Relaxed structures: P63/mmc ScAl3C3(10-10) on R3m MoS2(0001)

1 cell of ScAl3C3(10-10) on 6 of MoS2(0001), with [1-210] along [1-210]; the film is strained by −1.1% and −4.9% in the plane and +1.6% along its normal. The learned potential PET-MAD placed the film on the substrate, for up to three pairs of terminations. DFT then relaxed up to 6 Å on each side of the interface, with the rest of the substrate held and the rest of the film rigid, and the same atoms of each slab alone.

The strained slab of P63/mmc ScAl3C3(10-10) alone (48 Al, 48 C and 16 Sc atoms), relaxed in r2SCAN+rVV10:
112
Lattice="3.1776 0 0 0 16.5111 0 0 0 38.4" pbc="T T F"
C 1.59 3.71 6.931
Al 1.59 1.773 7.1
Al 1.59 5.618 7.214
C 0.001 0.998 7.929
Al 0.001 3.612 7.962
C 0.001 6.468 8.03
Sc 1.59 15.997 8.91
Sc 1.589 7.84 9.018
Al 0.001 1.643 9.879
C 0.001 3.648 9.903
Al 0.001 5.619 9.939
Al 0.001 11.334 9.857
C 0.001 14.747 9.858
C 0.001 9.307 9.953
Al 1.59 13.848 10.639
C 1.59 11.864 10.75
C 1.59 0.985 10.895
Al 1.59 3.504 10.923
C 1.59 6.401 10.908
Al 1.59 9.83 11.044
Sc 0.001 15.947 11.787
Sc 0.001 7.711 11.939
Al 1.59 12.138 12.734
C 1.59 14.462 12.745
Al 1.59 1.629 12.846
C 1.59 3.631 12.829
Al 1.59 5.602 12.837
C 1.59 9.114 12.877
C 0.001 0.942 13.844
C 0.001 6.335 13.844
Al 0.001 9.905 13.801
C 0.001 11.895 13.813
Al 0.001 13.885 13.8
Al 0.001 3.639 13.86
Sc 1.589 7.766 14.79
Sc 1.59 16.022 14.788
C 0 9.197 15.735
Al 0.001 11.896 15.718
C 0.002 14.59 15.734
Al 0.002 1.649 15.779
C 0.001 3.639 15.765
Al 0.001 5.628 15.778
Al 1.589 9.905 16.742
Al 1.59 13.885 16.741
C 1.59 0.942 16.785
Al 1.589 3.639 16.801
C 1.59 6.335 16.785
C 1.59 11.895 16.754
Sc 0 7.766 17.731
Sc 0.001 16.022 17.729
Al 1.59 1.649 18.72
C 1.589 3.639 18.706
Al 1.59 5.628 18.719
C 1.589 9.197 18.676
Al 1.59 11.896 18.659
C 1.59 14.59 18.675
C 0.001 0.942 19.726
Al 0.001 3.639 19.742
C 0.001 6.335 19.726
Al 0.001 9.905 19.683
C 0.001 11.895 19.695
Al 0.001 13.885 19.681
Sc 1.589 7.766 20.672
Sc 1.59 16.022 20.67
C 0.001 3.639 21.647
C 0 9.197 21.616
Al 0.001 11.896 21.6
C 0.002 14.59 21.616
Al 0.002 1.649 21.661
Al 0.001 5.628 21.66
Al 1.59 9.905 22.624
C 1.59 11.895 22.636
Al 1.59 13.885 22.622
C 1.59 0.942 22.667
Al 1.589 3.639 22.683
C 1.59 6.335 22.666
Sc 0 7.766 23.613
Sc 0.001 16.022 23.611
Al 1.59 11.896 24.541
Al 1.59 1.649 24.601
C 1.589 3.639 24.588
Al 1.59 5.628 24.601
C 1.589 9.197 24.557
C 1.59 14.59 24.557
C 0.001 6.415 25.519
Al 0.001 13.903 25.546
Al 0.001 9.929 25.563
C 0.001 11.904 25.565
C 0.002 1.071 25.662
Al 0.001 3.405 25.681
Sc 1.59 7.813 26.457
Sc 1.591 16.085 26.597
Al 0.001 5.71 27.346
C 0 9.118 27.483
Al 0.001 12.033 27.462
C 0.001 14.541 27.498
C 3.177 3.671 27.662
Al 0 1.675 27.771
Al 1.59 9.915 28.445
C 1.589 0.76 28.545
Al 1.588 4.219 28.544
C 1.589 6.228 28.451
C 1.589 11.884 28.472
Al 1.59 13.88 28.507
Sc 0 7.687 29.388
Sc 0 16.028 29.49
C 1.59 9.071 30.351
Al 1.588 11.915 30.413
C 1.591 14.519 30.453
Al 3.177 9.914 31.155
Al 0.002 13.751 31.278
C 3.176 11.817 31.438
